Relaxed surfaces of ThSiO (Cmcm)

Miller indices refer to the conventional cell with roughly a = 4.0 Å, b = 13.6 Å, c = 4.0 Å. A slab's termination, or an adsorbate's site, needn't be the most stable one. Unless it was free, the lattice is the bulk crystal's, which may come from another functional.

A (021) slab with H added as an adsorbate (HO12Si12Th12), relaxed in r2SCAN with the first 24 atoms held:
37
Lattice="8.0496 0 0 2.0124 7.8627 0 0 0 24.7945" pbc="T T F"
Si 4.025 4.952 6.622
Si 8.05 4.952 6.622
O 4.025 1.458 6.996
O 8.05 1.458 6.996
Th 2.012 2.592 7.553
Th 6.037 2.592 7.553
Th 2.012 7.177 7.919
Th 6.037 7.177 7.919
O 2.012 0.355 8.505
O 6.037 0.355 8.505
Si 4.025 4.881 8.912
Si 8.05 4.881 8.912
Si 4.025 2.806 9.978
Si 8.05 2.806 9.978
O 2.012 7.343 10.295
O 6.037 7.343 10.295
Th 2.012 0.576 10.954
Th 6.037 0.576 10.954
Th 2.012 5.149 11.34
Th 6.037 5.149 11.34
O 4.025 6.245 11.999
O 8.05 6.245 11.999
Si 4.025 2.919 12.316
Si 8.05 2.919 12.316
Si 8.052 0.841 13.364
Si 4.024 0.854 13.389
O 2.015 5.371 13.798
O 6.03 5.382 13.799
Th 4.025 6.439 14.374
Th 8.043 6.41 14.374
Th 2.021 3.148 14.722
Th 6.03 3.155 14.732
O 4.02 4.291 15.297
O 8.052 4.275 15.303
Si 4.081 0.785 15.679
Si 7.949 0.768 15.693
H 1.506 0.856 15.86

A (021) slab with H added as an adsorbate (HO12Si12Th12), relaxed in r2SCAN with the first 24 atoms held:
37
Lattice="8.0496 0 0 2.0124 7.8627 0 0 0 24.7945" pbc="T T F"
Si 4.025 4.952 6.622
Si 8.05 4.952 6.622
O 4.025 1.458 6.996
O 8.05 1.458 6.996
Th 2.012 2.592 7.553
Th 6.037 2.592 7.553
Th 2.012 7.177 7.919
Th 6.037 7.177 7.919
O 2.012 0.355 8.505
O 6.037 0.355 8.505
Si 4.025 4.881 8.912
Si 8.05 4.881 8.912
Si 4.025 2.806 9.978
Si 8.05 2.806 9.978
O 2.012 7.343 10.295
O 6.037 7.343 10.295
Th 2.012 0.576 10.954
Th 6.037 0.576 10.954
Th 2.012 5.149 11.34
Th 6.037 5.149 11.34
O 4.025 6.245 11.999
O 8.05 6.245 11.999
Si 4.025 2.919 12.316
Si 8.05 2.919 12.316
Si 8.051 0.85 13.389
Si 4.025 0.861 13.395
O 2.007 5.396 13.793
O 6.042 5.411 13.811
Th 4 6.413 14.368
Th 8.074 6.448 14.363
Th 1.977 3.141 14.714
Th 6.072 3.16 14.708
O 4.018 4.262 15.278
O 8.056 4.297 15.296
Si 8.053 0.774 15.682
Si 4.029 0.983 15.74
H 6.042 7.28 15.894
